Relaxed crystal structures

KCuSe (P63/mmc), relaxed in HSE06+D3:
{"group": "P6_3/mmc", "cell": {"a": 4.133, "c": 9.185}, "sites": [["K", "2a", 0, 0, 0], ["Cu", "2c", "1/3", "2/3", 0.25], ["Se", "2d", "1/3", "2/3", 0.75]]}

CsCuSe (Cmcm), relaxed in HSE06+D3:
{"group": "Cmcm", "cell": {"a": 7.078, "b": 8.417, "c": 6.432}, "sites": [["Cu", "4a", 0, 0, 0], ["Se", "4c", 0, 0.1896, 0.25], ["Cs", "4c", 0, 0.6261, 0.25]]}

CuBr (Cmme), relaxed in HSE06+D3:
{"group": "Cmme", "cell": {"a": 5.49, "b": 5.884, "c": 5.934}, "sites": [["Cu", "4c", 0, 0, 0], ["Br", "4g", 0, 0.25, 0.2918]]}

NaCuSe (P63/mmc), relaxed in HSE06+D3:
{"group": "P6_3/mmc", "cell": {"a": 4.089, "c": 7.538}, "sites": [["Na", "2a", 0, 0, 0], ["Cu", "2c", "1/3", "2/3", 0.25], ["Se", "2d", "1/3", "2/3", 0.75]]}

CuBr (P63/mmc), relaxed in HSE06+D3:
{"group": "P6_3/mmc", "cell": {"a": 4.139, "c": 6.057}, "sites": [["Cu", "2c", "1/3", "2/3", 0.25], ["Br", "2d", "1/3", "2/3", 0.75]]}

SrCu2Se2 (Pnnm), relaxed in HSE06+D3:
{"group": "Pnnm", "cell": {"a": 7.921, "b": 6.39, "c": 4.112}, "sites": [["Sr", "2a", 0, 0, 0], ["Cu", "4g", 0.1711, 0.4809, 0], ["Se", "4g", 0.3456, 0.7874, 0]]}

CuBr2 (C2/m), relaxed in HSE06+D3:
{"group": "C2/m", "cell": {"a": 7.044, "b": 3.469, "c": 7.035, "beta": 121.34}, "sites": [["Cu", "2a", 0, 0, 0], ["Br", "4i", 0.5098, 0, 0.2435]]}

LiCuSe (P63/mmc), relaxed in HSE06+D3:
{"group": "P6_3/mmc", "cell": {"a": 4.047, "c": 6.389}, "sites": [["Li", "2a", 0, 0, 0], ["Cu", "2c", "1/3", "2/3", 0.25], ["Se", "2d", "1/3", "2/3", 0.75]]}

LiCuBr2 (R-3m), relaxed in HSE06+D3:
{"group": "R-3m", "cell": {"a": 3.888, "c": 21.964}, "sites": [["Cu", "3a", 0, 0, 0], ["Li", "3b", 0, 0, 0.5], ["Br", "6c", 0, 0, 0.1017]]}
